Relaxed point defects in Ta3GaC (Cmcm)

Each is one defect in a periodic cell, named by the atoms that it adds and removes. Nearby atoms may have rearranged, and its site needn't be the most stable one. Unless it was free, the lattice is the bulk crystal's, which may come from another functional.

One interstitial Ne atom (C16Ga16NeTa48), relaxed in r2SCAN with the lattice free:
81
Lattice="-6.4651 0 -8.3895 0 0 16.7791 -12.9301 10.8595 -8.3895" pbc="T T T"
Ta -11.321 4.893 -10.491
Ga -14.554 8.199 -10.466
Ga -9.707 2.748 -10.356
Ta -16.172 10.294 -10.448
Ta -8.067 1.402 -8.782
Ta -12.913 6.871 -8.802
C -11.316 5.416 -8.382
C -16.172 10.826 -8.369
C -12.925 10.844 -8.396
Ta -9.707 3.978 -7.966
Ta -14.54 9.379 -7.942
Ta -6.456 0.499 -6.292
Ga -8.084 2.606 -6.292
Ta -11.281 5.989 -6.292
Ga -9.707 8.124 -6.292
Ga -12.779 8.214 -6.292
Ta -6.444 3.982 -4.665
Ta -9.707 3.978 -4.618
Ta -14.54 9.379 -4.642
Ta -11.296 9.422 -4.544
C -3.242 0.015 -4.157
C -11.316 5.416 -4.203
C -8.098 5.416 -4.203
C -16.172 10.826 -4.216
C -12.925 10.844 -4.188
Ta -8.067 1.402 -3.803
Ta -12.913 6.871 -3.783
Ta -9.707 6.876 -3.774
Ta -4.842 1.442 -3.726
Ga -9.707 2.748 -2.229
Ga -6.475 2.798 -2.097
Ta -11.321 4.893 -2.094
Ta -8.093 4.893 -2.093
Ga -14.554 8.199 -2.118
Ga -11.325 8.199 -2.077
Ta -16.172 10.294 -2.136
Ta -12.94 10.305 -2.097
Ta -8.107 1.442 -0.469
Ta -4.882 1.402 -0.392
Ta -12.966 6.871 -0.412
Ta -9.707 6.854 -0.412
C -12.954 10.844 -0.007
Ta -9.707 3.853 0.114
C -11.312 5.428 0.063
C -8.102 5.429 0.063
Ta -14.583 9.422 0.349
Ta -11.339 9.38 0.448
Ta -6.505 3.982 0.47
Ta -6.493 0.499 2.097
Ta -3.242 0.515 2.097
Ga -8.147 2.577 2.097
Ga -4.865 2.606 2.097
Ne -9.706 4.887 2.097
Ta -11.601 6.207 2.097
Ta -7.812 6.208 2.097
Ga -9.707 8.042 2.097
Ga -13.099 8.214 2.097
Ta -6.505 3.982 3.725
Ta -11.339 9.38 3.747
Ta -14.583 9.422 3.845
Ta -9.707 3.853 4.08
C -11.312 5.428 4.132
C -8.102 5.429 4.132
C -12.954 10.844 4.201
Ta -4.882 1.402 4.587
Ta -12.966 6.871 4.607
Ta -9.707 6.854 4.607
Ta -8.107 1.442 4.664
Ga -6.475 2.798 6.292
Ta -8.093 4.893 6.288
Ga -11.325 8.199 6.272
Ta -12.94 10.305 6.292
Ta -4.842 1.442 7.921
Ta -9.707 6.876 7.969
C -3.242 0.015 8.352
C -8.098 5.416 8.397
Ta -11.296 9.422 8.739
Ta -6.444 3.982 8.86
Ta -3.242 0.44 10.487
Ga -4.802 2.578 10.487
Ta -8.133 5.989 10.487
